Relaxed structures from a DFT study of atomic O adsorbed on Ru(0001) precovered with 5.0 O per nm²

They can include metastable forms and reference structures, such as a clean host or a free molecule. Learned potentials proposed many of the starting structures, and made any amorphous part.

A slab (O8Ru100), relaxed in rev-vdW-DF2 with the first 50 atoms held:
108
Lattice="13.5531 0 0 -6.7765 11.7373 0 0 0 22.5" pbc="T T F"
Ru 0 1.565 6
Ru 2.711 1.565 6
Ru 5.421 1.565 6
Ru 8.132 1.565 6
Ru 10.842 1.565 6
Ru -1.355 3.912 6
Ru 1.355 3.912 6
Ru 4.066 3.912 6
Ru 6.777 3.912 6
Ru 9.487 3.912 6
Ru -2.711 6.26 6
Ru 0 6.26 6
Ru 2.711 6.26 6
Ru 5.421 6.26 6
Ru 8.132 6.26 6
Ru -4.066 8.607 6
Ru -1.355 8.607 6
Ru 1.355 8.607 6
Ru 4.066 8.607 6
Ru 6.776 8.607 6
Ru -5.421 10.955 6
Ru -2.711 10.955 6
Ru 0 10.955 6
Ru 2.711 10.955 6
Ru 5.421 10.955 6
Ru 1.355 0.782 8.138
Ru 4.066 0.782 8.138
Ru 6.777 0.782 8.138
Ru 9.487 0.782 8.138
Ru 12.198 0.782 8.138
Ru 0 3.13 8.138
Ru 2.711 3.13 8.138
Ru 5.421 3.13 8.138
Ru 8.132 3.13 8.138
Ru 10.843 3.13 8.138
Ru -1.355 5.477 8.138
Ru 1.355 5.477 8.138
Ru 4.066 5.477 8.138
Ru 6.777 5.477 8.138
Ru 9.487 5.477 8.138
Ru -2.711 7.825 8.138
Ru 0 7.825 8.138
Ru 2.711 7.825 8.138
Ru 5.421 7.825 8.138
Ru 8.132 7.825 8.138
Ru -4.066 10.172 8.138
Ru -1.355 10.172 8.138
Ru 1.355 10.172 8.138
Ru 4.066 10.172 8.138
Ru 6.777 10.172 8.138
Ru 0 1.574 10.246
Ru 5.433 1.558 10.239
Ru -2.713 6.275 10.249
Ru -1.365 8.607 10.25
Ru 6.769 8.594 10.25
Ru 10.843 1.541 10.29
Ru 2.715 1.564 10.309
Ru 8.126 1.555 10.254
Ru -1.329 3.91 10.304
Ru 1.344 3.908 10.256
Ru 4.07 3.902 10.287
Ru 6.78 3.896 10.29
Ru 9.478 3.923 10.294
Ru 0.008 6.26 10.302
Ru 2.7 6.268 10.291
Ru 5.428 6.278 10.281
Ru 8.144 6.259 10.279
Ru -4.054 8.589 10.311
Ru 1.367 8.593 10.293
Ru 4.08 8.592 10.257
Ru -5.424 10.967 10.278
Ru -2.702 10.969 10.278
Ru -0.012 10.974 10.309
Ru 2.728 10.962 10.289
Ru 5.422 10.957 10.306
Ru 10.864 3.123 12.313
Ru 6.779 5.416 12.334
Ru 4.137 5.472 12.322
Ru -4.047 10.227 12.326
Ru 1.346 10.197 12.318
Ru 1.416 0.708 12.401
Ru 6.769 0.737 12.447
Ru 9.571 0.744 12.403
Ru 12.138 0.73 12.4
Ru 3.996 0.752 12.401
Ru 2.749 3.145 12.382
Ru -0.035 3.171 12.448
Ru 5.381 3.227 12.405
Ru 8.167 3.222 12.401
Ru -1.341 5.43 12.382
Ru 9.423 5.442 12.398
Ru 1.352 5.565 12.407
Ru 0.101 7.808 12.405
Ru 2.639 7.783 12.407
Ru 5.435 7.777 12.446
Ru 8.163 7.816 12.384
Ru -1.347 10.191 12.375
Ru 6.812 10.188 12.374
Ru 4.043 10.259 12.403
Ru -2.753 7.84 12.452
O 0 1.472 13.575
O 5.328 1.625 13.583
O 8.224 1.62 13.57
O 1.431 3.98 13.603
O -2.733 6.159 13.607
O -1.263 8.639 13.597
O 3.974 8.648 13.574
O 6.855 8.636 13.617

A slab (O8Ru100), relaxed in rev-vdW-DF2 with the first 50 atoms held:
108
Lattice="13.5531 0 0 -6.7765 11.7373 0 0 0 22.5" pbc="T T F"
Ru 0 1.565 6
Ru 2.711 1.565 6
Ru 5.421 1.565 6
Ru 8.132 1.565 6
Ru 10.842 1.565 6
Ru -1.355 3.912 6
Ru 1.355 3.912 6
Ru 4.066 3.912 6
Ru 6.777 3.912 6
Ru 9.487 3.912 6
Ru -2.711 6.26 6
Ru 0 6.26 6
Ru 2.711 6.26 6
Ru 5.421 6.26 6
Ru 8.132 6.26 6
Ru -4.066 8.607 6
Ru -1.355 8.607 6
Ru 1.355 8.607 6
Ru 4.066 8.607 6
Ru 6.776 8.607 6
Ru -5.421 10.955 6
Ru -2.711 10.955 6
Ru 0 10.955 6
Ru 2.711 10.955 6
Ru 5.421 10.955 6
Ru 1.355 0.782 8.138
Ru 4.066 0.782 8.138
Ru 6.777 0.782 8.138
Ru 9.487 0.782 8.138
Ru 12.198 0.782 8.138
Ru 0 3.13 8.138
Ru 2.711 3.13 8.138
Ru 5.421 3.13 8.138
Ru 8.132 3.13 8.138
Ru 10.843 3.13 8.138
Ru -1.355 5.477 8.138
Ru 1.355 5.477 8.138
Ru 4.066 5.477 8.138
Ru 6.777 5.477 8.138
Ru 9.487 5.477 8.138
Ru -2.711 7.825 8.138
Ru 0 7.825 8.138
Ru 2.711 7.825 8.138
Ru 5.421 7.825 8.138
Ru 8.132 7.825 8.138
Ru -4.066 10.172 8.138
Ru -1.355 10.172 8.138
Ru 1.355 10.172 8.138
Ru 4.066 10.172 8.138
Ru 6.777 10.172 8.138
Ru 0.008 1.561 10.242
Ru 8.147 6.247 10.245
Ru -2.711 10.96 10.236
Ru 2.722 1.54 10.312
Ru 5.422 1.548 10.269
Ru 10.851 1.542 10.299
Ru 8.132 1.556 10.257
Ru -1.33 3.918 10.295
Ru 1.344 3.922 10.298
Ru 4.079 3.923 10.285
Ru 6.776 3.918 10.302
Ru 9.487 3.935 10.304
Ru -2.713 6.249 10.261
Ru 0.005 6.243 10.293
Ru 2.711 6.276 10.257
Ru 5.429 6.254 10.308
Ru -4.062 8.608 10.311
Ru -1.359 8.618 10.286
Ru 1.381 8.598 10.284
Ru 4.057 8.602 10.258
Ru 6.784 8.592 10.284
Ru -5.401 10.959 10.29
Ru -0.009 10.974 10.309
Ru 2.727 10.961 10.289
Ru 5.414 10.963 10.299
Ru 2.729 3.107 12.317
Ru 10.845 3.147 12.321
Ru 0.026 7.887 12.323
Ru 1.303 10.147 12.33
Ru 6.845 10.138 12.327
Ru 9.581 0.743 12.407
Ru 12.133 0.737 12.408
Ru 1.396 0.763 12.383
Ru 4.025 0.794 12.448
Ru 6.801 0.774 12.443
Ru 0.013 3.214 12.403
Ru 5.404 3.22 12.408
Ru 8.175 3.166 12.377
Ru -1.263 5.428 12.41
Ru 1.296 5.431 12.408
Ru 4.141 5.411 12.407
Ru 6.712 5.442 12.405
Ru 9.48 5.424 12.447
Ru -2.675 7.843 12.38
Ru 5.456 7.837 12.379
Ru 2.671 7.85 12.449
Ru 8.101 7.908 12.404
Ru -4.123 10.118 12.409
Ru -1.279 10.097 12.408
Ru 4.076 10.258 12.412
O -0.01 1.571 13.549
O 8.258 1.599 13.602
O 5.408 1.658 13.621
O 2.716 6.154 13.582
O -2.619 6.274 13.587
O 8.045 6.311 13.595
O 4.131 8.672 13.598
O -2.698 10.832 13.594

A slab (O8Ru100), relaxed in rev-vdW-DF2 with the first 50 atoms held:
108
Lattice="13.5531 0 0 -6.7765 11.7373 0 0 0 22.5" pbc="T T F"
Ru 0 1.565 6
Ru 2.711 1.565 6
Ru 5.421 1.565 6
Ru 8.132 1.565 6
Ru 10.842 1.565 6
Ru -1.355 3.912 6
Ru 1.355 3.912 6
Ru 4.066 3.912 6
Ru 6.777 3.912 6
Ru 9.487 3.912 6
Ru -2.711 6.26 6
Ru 0 6.26 6
Ru 2.711 6.26 6
Ru 5.421 6.26 6
Ru 8.132 6.26 6
Ru -4.066 8.607 6
Ru -1.355 8.607 6
Ru 1.355 8.607 6
Ru 4.066 8.607 6
Ru 6.776 8.607 6
Ru -5.421 10.955 6
Ru -2.711 10.955 6
Ru 0 10.955 6
Ru 2.711 10.955 6
Ru 5.421 10.955 6
Ru 1.355 0.782 8.138
Ru 4.066 0.782 8.138
Ru 6.777 0.782 8.138
Ru 9.487 0.782 8.138
Ru 12.198 0.782 8.138
Ru 0 3.13 8.138
Ru 2.711 3.13 8.138
Ru 5.421 3.13 8.138
Ru 8.132 3.13 8.138
Ru 10.843 3.13 8.138
Ru -1.355 5.477 8.138
Ru 1.355 5.477 8.138
Ru 4.066 5.477 8.138
Ru 6.777 5.477 8.138
Ru 9.487 5.477 8.138
Ru -2.711 7.825 8.138
Ru 0 7.825 8.138
Ru 2.711 7.825 8.138
Ru 5.421 7.825 8.138
Ru 8.132 7.825 8.138
Ru -4.066 10.172 8.138
Ru -1.355 10.172 8.138
Ru 1.355 10.172 8.138
Ru 4.066 10.172 8.138
Ru 6.777 10.172 8.138
Ru 1.358 3.917 10.248
Ru 4.064 8.605 10.236
Ru -5.417 10.954 10.25
Ru 0.01 1.567 10.292
Ru 2.709 1.571 10.28
Ru 5.433 1.567 10.284
Ru 8.14 1.579 10.25
Ru 10.836 1.558 10.266
Ru -1.341 3.911 10.287
Ru 4.062 3.892 10.289
Ru 6.791 3.908 10.258
Ru 9.472 3.898 10.285
Ru -2.7 6.28 10.305
Ru 0.017 6.26 10.251
Ru 2.69 6.263 10.303
Ru 5.44 6.268 10.297
Ru 8.12 6.258 10.286
Ru -4.058 8.607 10.267
Ru -1.349 8.595 10.259
Ru 1.349 8.585 10.302
Ru 6.769 8.599 10.306
Ru -2.716 10.942 10.301
Ru 5.404 10.946 10.285
Ru -0.011 10.961 10.286
Ru 2.722 10.962 10.303
Ru 4.121 0.8 12.336
Ru 12.135 0.811 12.333
Ru 10.888 3.169 12.33
Ru 9.539 5.434 12.327
Ru 4.039 5.47 12.315
Ru 1.341 10.152 12.316
Ru 6.708 0.706 12.399
Ru 9.556 0.733 12.403
Ru 1.349 0.794 12.376
Ru -0.056 3.047 12.396
Ru 2.779 3.062 12.392
Ru 5.322 3.108 12.398
Ru 8.168 3.143 12.443
Ru -1.448 5.433 12.416
Ru 6.764 5.556 12.407
Ru -2.739 7.817 12.423
Ru 0.051 7.815 12.449
Ru 2.67 7.797 12.391
Ru 5.495 7.782 12.4
Ru 8.06 7.753 12.41
Ru -4.077 10.188 12.438
Ru 4.067 10.245 12.396
Ru 6.731 10.19 12.377
Ru -1.349 10.259 12.393
Ru 1.381 5.514 12.456
O 8.13 1.447 13.57
O 1.371 3.799 13.564
O 6.68 3.962 13.575
O -0.105 6.187 13.644
O -4.16 8.534 13.63
O 4.079 8.607 13.553
O -1.333 8.709 13.602
O -5.5 11.012 13.621

A slab (O8Ru100), relaxed in rev-vdW-DF2 with the first 50 atoms held:
108
Lattice="13.5531 0 0 -6.7765 11.7373 0 0 0 22.5" pbc="T T F"
Ru 0 1.565 6
Ru 2.711 1.565 6
Ru 5.421 1.565 6
Ru 8.132 1.565 6
Ru 10.842 1.565 6
Ru -1.355 3.912 6
Ru 1.355 3.912 6
Ru 4.066 3.912 6
Ru 6.777 3.912 6
Ru 9.487 3.912 6
Ru -2.711 6.26 6
Ru 0 6.26 6
Ru 2.711 6.26 6
Ru 5.421 6.26 6
Ru 8.132 6.26 6
Ru -4.066 8.607 6
Ru -1.355 8.607 6
Ru 1.355 8.607 6
Ru 4.066 8.607 6
Ru 6.776 8.607 6
Ru -5.421 10.955 6
Ru -2.711 10.955 6
Ru 0 10.955 6
Ru 2.711 10.955 6
Ru 5.421 10.955 6
Ru 1.355 0.782 8.138
Ru 4.066 0.782 8.138
Ru 6.777 0.782 8.138
Ru 9.487 0.782 8.138
Ru 12.198 0.782 8.138
Ru 0 3.13 8.138
Ru 2.711 3.13 8.138
Ru 5.421 3.13 8.138
Ru 8.132 3.13 8.138
Ru 10.843 3.13 8.138
Ru -1.355 5.477 8.138
Ru 1.355 5.477 8.138
Ru 4.066 5.477 8.138
Ru 6.777 5.477 8.138
Ru 9.487 5.477 8.138
Ru -2.711 7.825 8.138
Ru 0 7.825 8.138
Ru 2.711 7.825 8.138
Ru 5.421 7.825 8.138
Ru 8.132 7.825 8.138
Ru -4.066 10.172 8.138
Ru -1.355 10.172 8.138
Ru 1.355 10.172 8.138
Ru 4.066 10.172 8.138
Ru 6.777 10.172 8.138
Ru -0.004 1.551 10.246
Ru 5.415 1.567 10.247
Ru 10.854 1.554 10.248
Ru 2.707 6.275 10.249
Ru 8.139 6.259 10.232
Ru -1.352 8.611 10.249
Ru 2.719 1.539 10.308
Ru 8.137 1.544 10.294
Ru -1.353 3.896 10.287
Ru 1.35 3.927 10.292
Ru 4.083 3.92 10.291
Ru 6.758 3.927 10.299
Ru 9.501 3.925 10.298
Ru -2.721 6.248 10.288
Ru 0.014 6.259 10.289
Ru 5.43 6.255 10.311
Ru -4.069 8.601 10.309
Ru 1.368 8.595 10.303
Ru 4.053 8.602 10.251
Ru 6.793 8.592 10.283
Ru -5.409 10.959 10.275
Ru -2.7 10.966 10.256
Ru -0.017 10.958 10.3
Ru 2.72 10.964 10.279
Ru 5.413 10.969 10.308
Ru 2.725 3.11 12.314
Ru 8.13 3.129 12.31
Ru -1.351 5.405 12.335
Ru 6.829 10.147 12.327
Ru 1.354 10.224 12.332
Ru 9.415 0.73 12.403
Ru 1.376 0.774 12.377
Ru 4.02 0.794 12.439
Ru 6.862 0.753 12.4
Ru 0.043 3.219 12.399
Ru 5.434 3.22 12.409
Ru 10.806 3.223 12.403
Ru 1.284 5.437 12.404
Ru 4.136 5.409 12.409
Ru 6.703 5.446 12.405
Ru 9.572 5.445 12.403
Ru -2.707 7.78 12.38
Ru 0.033 7.808 12.378
Ru 5.45 7.847 12.374
Ru 8.137 7.904 12.4
Ru -1.329 10.146 12.441
Ru -4.152 10.153 12.406
Ru 4.072 10.197 12.38
Ru 12.191 0.736 12.45
Ru 2.66 7.845 12.45
O 8.138 6.263 13.543
O 0.073 1.629 13.593
O 5.512 1.617 13.575
O 10.733 1.618 13.578
O 2.702 6.147 13.584
O -1.33 8.493 13.628
O 4.121 8.653 13.616
O -2.79 10.914 13.62

A slab (O9Ru100), relaxed in rev-vdW-DF2 with the first 50 atoms held:
109
Lattice="13.5531 0 0 -6.7765 11.7373 0 0 0 20" pbc="T T F"
Ru 0 1.565 6
Ru 2.711 1.565 6
Ru 5.421 1.565 6
Ru 8.132 1.565 6
Ru 10.842 1.565 6
Ru -1.355 3.912 6
Ru 1.355 3.912 6
Ru 4.066 3.912 6
Ru 6.777 3.912 6
Ru 9.487 3.912 6
Ru -2.711 6.26 6
Ru 0 6.26 6
Ru 2.711 6.26 6
Ru 5.421 6.26 6
Ru 8.132 6.26 6
Ru -4.066 8.607 6
Ru -1.355 8.607 6
Ru 1.355 8.607 6
Ru 4.066 8.607 6
Ru 6.776 8.607 6
Ru -5.421 10.955 6
Ru -2.711 10.955 6
Ru 0 10.955 6
Ru 2.711 10.955 6
Ru 5.421 10.955 6
Ru 1.355 0.782 8.138
Ru 4.066 0.782 8.138
Ru 6.777 0.782 8.138
Ru 9.487 0.782 8.138
Ru 12.198 0.782 8.138
Ru 0 3.13 8.138
Ru 2.711 3.13 8.138
Ru 5.421 3.13 8.138
Ru 8.132 3.13 8.138
Ru 10.843 3.13 8.138
Ru -1.355 5.477 8.138
Ru 1.355 5.477 8.138
Ru 4.066 5.477 8.138
Ru 6.777 5.477 8.138
Ru 9.487 5.477 8.138
Ru -2.711 7.825 8.138
Ru 0 7.825 8.138
Ru 2.711 7.825 8.138
Ru 5.421 7.825 8.138
Ru 8.132 7.825 8.138
Ru -4.066 10.172 8.138
Ru -1.355 10.172 8.138
Ru 1.355 10.172 8.138
Ru 4.066 10.172 8.138
Ru 6.777 10.172 8.138
Ru 6.79 3.898 10.25
Ru -4.065 8.614 10.239
Ru -0.01 1.576 10.291
Ru 2.724 1.573 10.282
Ru 5.423 1.568 10.298
Ru 8.136 1.589 10.3
Ru 10.864 1.575 10.284
Ru -1.353 3.897 10.288
Ru 1.355 3.926 10.255
Ru 4.071 3.897 10.3
Ru 9.483 3.902 10.259
Ru -2.715 6.271 10.284
Ru 0.02 6.251 10.275
Ru 2.701 6.263 10.269
Ru 5.429 6.258 10.297
Ru 8.132 6.264 10.304
Ru -1.365 8.623 10.306
Ru 1.372 8.602 10.292
Ru 4.054 8.618 10.261
Ru 6.787 8.605 10.302
Ru -5.403 10.937 10.301
Ru -2.708 10.938 10.265
Ru -0.001 10.946 10.252
Ru 2.722 10.934 10.298
Ru 5.416 10.949 10.256
Ru 1.372 0.765 12.312
Ru 9.5 0.777 12.316
Ru -1.334 5.538 12.318
Ru -0.041 7.796 12.332
Ru 6.828 0.815 12.375
Ru 4.051 0.867 12.403
Ru 12.215 0.876 12.394
Ru -0.067 3.084 12.397
Ru 2.785 3.058 12.399
Ru 5.354 3.092 12.399
Ru 8.121 3.076 12.446
Ru 10.928 3.083 12.405
Ru 1.319 5.512 12.445
Ru 4.087 5.455 12.376
Ru 9.518 5.497 12.374
Ru 6.747 5.562 12.401
Ru -2.636 7.751 12.404
Ru 5.518 7.78 12.412
Ru 8.07 7.768 12.407
Ru -4.105 10.183 12.44
Ru -1.317 10.163 12.442
Ru 1.401 10.157 12.38
Ru 4.025 10.181 12.449
Ru 6.839 10.18 12.373
Ru 2.691 7.857 12.463
O 1.343 3.81 13.564
O 9.573 3.928 13.582
O 6.684 3.962 13.591
O 2.759 6.225 13.631
O -4.055 8.486 13.587
O 4.167 8.573 13.634
O -2.719 11.037 13.61
O 0.119 11 13.625
O 5.491 11.027 13.574

A slab (O9Ru100), relaxed in rev-vdW-DF2 with the first 50 atoms held:
109
Lattice="13.5531 0 0 -6.7765 11.7373 0 0 0 20" pbc="T T F"
Ru 0 1.565 6
Ru 2.711 1.565 6
Ru 5.421 1.565 6
Ru 8.132 1.565 6
Ru 10.842 1.565 6
Ru -1.355 3.912 6
Ru 1.355 3.912 6
Ru 4.066 3.912 6
Ru 6.777 3.912 6
Ru 9.487 3.912 6
Ru -2.711 6.26 6
Ru 0 6.26 6
Ru 2.711 6.26 6
Ru 5.421 6.26 6
Ru 8.132 6.26 6
Ru -4.066 8.607 6
Ru -1.355 8.607 6
Ru 1.355 8.607 6
Ru 4.066 8.607 6
Ru 6.776 8.607 6
Ru -5.421 10.955 6
Ru -2.711 10.955 6
Ru 0 10.955 6
Ru 2.711 10.955 6
Ru 5.421 10.955 6
Ru 1.355 0.782 8.138
Ru 4.066 0.782 8.138
Ru 6.777 0.782 8.138
Ru 9.487 0.782 8.138
Ru 12.198 0.782 8.138
Ru 0 3.13 8.138
Ru 2.711 3.13 8.138
Ru 5.421 3.13 8.138
Ru 8.132 3.13 8.138
Ru 10.843 3.13 8.138
Ru -1.355 5.477 8.138
Ru 1.355 5.477 8.138
Ru 4.066 5.477 8.138
Ru 6.777 5.477 8.138
Ru 9.487 5.477 8.138
Ru -2.711 7.825 8.138
Ru 0 7.825 8.138
Ru 2.711 7.825 8.138
Ru 5.421 7.825 8.138
Ru 8.132 7.825 8.138
Ru -4.066 10.172 8.138
Ru -1.355 10.172 8.138
Ru 1.355 10.172 8.138
Ru 4.066 10.172 8.138
Ru 6.777 10.172 8.138
Ru 6.783 3.91 10.228
Ru -2.707 6.259 10.24
Ru -2.699 10.941 10.247
Ru -0.008 1.569 10.269
Ru 2.72 1.561 10.299
Ru 5.423 1.571 10.307
Ru 8.131 1.585 10.289
Ru 10.862 1.557 10.27
Ru -1.341 3.912 10.297
Ru 1.343 3.921 10.259
Ru 4.081 3.901 10.303
Ru 9.472 3.918 10.295
Ru 0.008 6.243 10.296
Ru 8.13 6.247 10.293
Ru 2.706 6.265 10.273
Ru 5.438 6.252 10.306
Ru -4.056 8.612 10.288
Ru -1.364 8.623 10.31
Ru 1.376 8.608 10.287
Ru 4.055 8.613 10.255
Ru 6.772 8.611 10.277
Ru -5.408 10.946 10.302
Ru -0.005 10.942 10.255
Ru 2.718 10.941 10.296
Ru 5.413 10.963 10.259
Ru 9.508 0.831 12.324
Ru 10.808 3.09 12.327
Ru 0.026 7.827 12.325
Ru 8.08 7.853 12.334
Ru 1.379 0.768 12.372
Ru 6.812 0.799 12.375
Ru 12.16 0.804 12.445
Ru 4.043 0.868 12.406
Ru 2.811 3.08 12.411
Ru 5.358 3.076 12.407
Ru 8.217 3.085 12.407
Ru -0.028 3.162 12.45
Ru -1.309 5.456 12.38
Ru 4.091 5.463 12.371
Ru 9.482 5.471 12.379
Ru 6.794 5.555 12.403
Ru 5.515 7.763 12.407
Ru -2.696 7.858 12.384
Ru -4.13 10.128 12.401
Ru 6.872 10.125 12.4
Ru 1.394 10.153 12.381
Ru 4.037 10.177 12.447
Ru 1.31 5.487 12.45
Ru 2.683 7.867 12.451
Ru -1.346 10.112 12.456
O 6.795 3.903 13.544
O 0.04 1.546 13.62
O 1.435 3.873 13.621
O 2.75 6.241 13.613
O -2.686 6.261 13.577
O 4.148 8.558 13.62
O 5.489 10.915 13.598
O -2.792 10.99 13.584
O 0.083 10.986 13.615

A slab (O9Ru100), relaxed in rev-vdW-DF2 with the first 50 atoms held:
109
Lattice="13.5531 0 0 -6.7765 11.7373 0 0 0 20" pbc="T T F"
Ru 0 1.565 6
Ru 2.711 1.565 6
Ru 5.421 1.565 6
Ru 8.132 1.565 6
Ru 10.842 1.565 6
Ru -1.355 3.912 6
Ru 1.355 3.912 6
Ru 4.066 3.912 6
Ru 6.777 3.912 6
Ru 9.487 3.912 6
Ru -2.711 6.26 6
Ru 0 6.26 6
Ru 2.711 6.26 6
Ru 5.421 6.26 6
Ru 8.132 6.26 6
Ru -4.066 8.607 6
Ru -1.355 8.607 6
Ru 1.355 8.607 6
Ru 4.066 8.607 6
Ru 6.776 8.607 6
Ru -5.421 10.955 6
Ru -2.711 10.955 6
Ru 0 10.955 6
Ru 2.711 10.955 6
Ru 5.421 10.955 6
Ru 1.355 0.782 8.138
Ru 4.066 0.782 8.138
Ru 6.777 0.782 8.138
Ru 9.487 0.782 8.138
Ru 12.198 0.782 8.138
Ru 0 3.13 8.138
Ru 2.711 3.13 8.138
Ru 5.421 3.13 8.138
Ru 8.132 3.13 8.138
Ru 10.843 3.13 8.138
Ru -1.355 5.477 8.138
Ru 1.355 5.477 8.138
Ru 4.066 5.477 8.138
Ru 6.777 5.477 8.138
Ru 9.487 5.477 8.138
Ru -2.711 7.825 8.138
Ru 0 7.825 8.138
Ru 2.711 7.825 8.138
Ru 5.421 7.825 8.138
Ru 8.132 7.825 8.138
Ru -4.066 10.172 8.138
Ru -1.355 10.172 8.138
Ru 1.355 10.172 8.138
Ru 4.066 10.172 8.138
Ru 6.777 10.172 8.138
Ru 2.722 1.553 10.243
Ru 8.132 1.548 10.287
Ru 0.004 1.559 10.305
Ru 5.416 1.558 10.259
Ru 10.841 1.578 10.251
Ru -1.366 3.905 10.257
Ru 1.361 3.903 10.282
Ru 4.068 3.907 10.304
Ru 6.772 3.923 10.283
Ru 9.512 3.903 10.282
Ru -2.697 6.265 10.284
Ru -0.009 6.264 10.291
Ru 2.724 6.268 10.293
Ru 5.426 6.268 10.251
Ru 8.126 6.273 10.297
Ru -4.066 8.598 10.254
Ru -1.351 8.585 10.292
Ru 1.36 8.595 10.252
Ru 4.071 8.591 10.279
Ru 6.777 8.587 10.281
Ru -5.418 10.964 10.298
Ru -2.712 10.977 10.301
Ru 0.015 10.963 10.286
Ru 2.706 10.964 10.3
Ru 5.428 10.965 10.288
Ru 8.158 3.187 12.317
Ru 9.436 5.45 12.326
Ru 1.429 5.46 12.327
Ru -1.358 10.188 12.316
Ru 4.055 0.731 12.443
Ru 6.866 0.74 12.405
Ru 9.429 0.735 12.401
Ru 12.26 0.711 12.404
Ru 1.283 0.752 12.402
Ru 0.035 3.143 12.377
Ru 2.671 3.219 12.401
Ru 5.454 3.156 12.38
Ru 10.8 3.152 12.446
Ru 4.018 5.4 12.403
Ru 6.848 5.402 12.403
Ru -1.351 5.559 12.405
Ru -2.619 7.78 12.399
Ru -0.08 7.779 12.398
Ru 2.701 7.805 12.435
Ru 8.144 7.811 12.432
Ru -4.026 10.21 12.371
Ru 4.067 10.18 12.37
Ru 1.333 10.264 12.396
Ru 6.785 10.269 12.409
Ru 5.421 7.825 12.488
O 10.841 1.461 13.586
O 2.617 1.62 13.589
O 5.51 1.586 13.579
O -1.293 3.974 13.592
O 5.44 6.073 13.612
O -3.944 8.627 13.586
O 1.236 8.649 13.572
O 6.832 8.716 13.635
O 4.012 8.68 13.66

A slab (O9Ru100), relaxed in rev-vdW-DF2 with the first 50 atoms held:
109
Lattice="13.5531 0 0 -6.7765 11.7373 0 0 0 20" pbc="T T F"
Ru 0 1.565 6
Ru 2.711 1.565 6
Ru 5.421 1.565 6
Ru 8.132 1.565 6
Ru 10.842 1.565 6
Ru -1.355 3.912 6
Ru 1.355 3.912 6
Ru 4.066 3.912 6
Ru 6.777 3.912 6
Ru 9.487 3.912 6
Ru -2.711 6.26 6
Ru 0 6.26 6
Ru 2.711 6.26 6
Ru 5.421 6.26 6
Ru 8.132 6.26 6
Ru -4.066 8.607 6
Ru -1.355 8.607 6
Ru 1.355 8.607 6
Ru 4.066 8.607 6
Ru 6.776 8.607 6
Ru -5.421 10.955 6
Ru -2.711 10.955 6
Ru 0 10.955 6
Ru 2.711 10.955 6
Ru 5.421 10.955 6
Ru 1.355 0.782 8.138
Ru 4.066 0.782 8.138
Ru 6.777 0.782 8.138
Ru 9.487 0.782 8.138
Ru 12.198 0.782 8.138
Ru 0 3.13 8.138
Ru 2.711 3.13 8.138
Ru 5.421 3.13 8.138
Ru 8.132 3.13 8.138
Ru 10.843 3.13 8.138
Ru -1.355 5.477 8.138
Ru 1.355 5.477 8.138
Ru 4.066 5.477 8.138
Ru 6.777 5.477 8.138
Ru 9.487 5.477 8.138
Ru -2.711 7.825 8.138
Ru 0 7.825 8.138
Ru 2.711 7.825 8.138
Ru 5.421 7.825 8.138
Ru 8.132 7.825 8.138
Ru -4.066 10.172 8.138
Ru -1.355 10.172 8.138
Ru 1.355 10.172 8.138
Ru 4.066 10.172 8.138
Ru 6.777 10.172 8.138
Ru -0.008 1.563 10.246
Ru 6.79 3.897 10.245
Ru -4.068 8.613 10.243
Ru 2.715 1.556 10.277
Ru 5.426 1.567 10.301
Ru 8.134 1.584 10.303
Ru 10.866 1.567 10.291
Ru -1.349 3.902 10.284
Ru 1.348 3.923 10.292
Ru 4.088 3.91 10.284
Ru 9.486 3.906 10.252
Ru -2.708 6.273 10.285
Ru 0.012 6.253 10.266
Ru 2.712 6.269 10.253
Ru 5.422 6.25 10.302
Ru 8.131 6.264 10.306
Ru -1.369 8.623 10.303
Ru 1.37 8.601 10.293
Ru 4.051 8.612 10.262
Ru 6.783 8.599 10.3
Ru -2.711 10.943 10.258
Ru -0.001 10.947 10.253
Ru 2.722 10.934 10.298
Ru -5.399 10.954 10.319
Ru 5.416 10.962 10.27
Ru 9.519 0.78 12.324
Ru 2.773 3.1 12.321
Ru -1.293 5.514 12.33
Ru -0.047 7.818 12.325
Ru 1.409 0.789 12.379
Ru 6.826 0.821 12.381
Ru 12.169 0.825 12.444
Ru 4.043 0.864 12.401
Ru 5.356 3.087 12.399
Ru 8.138 3.075 12.45
Ru 10.863 3.113 12.378
Ru 0.007 3.214 12.396
Ru 1.274 5.429 12.398
Ru 4.068 5.435 12.372
Ru 9.522 5.5 12.378
Ru 6.747 5.56 12.403
Ru -2.65 7.758 12.403
Ru 5.511 7.77 12.414
Ru 8.064 7.767 12.405
Ru 2.681 7.867 12.447
Ru -4.107 10.203 12.445
Ru -1.318 10.165 12.445
Ru 1.398 10.154 12.379
Ru 6.83 10.16 12.382
Ru 4.032 10.179 12.463
O 0.079 1.644 13.595
O 6.689 3.95 13.583
O 9.556 3.952 13.613
O 2.666 6.177 13.572
O -4.067 8.497 13.583
O 4.153 8.552 13.634
O 5.489 10.938 13.617
O -2.713 11.039 13.62
O 0.119 11.003 13.624
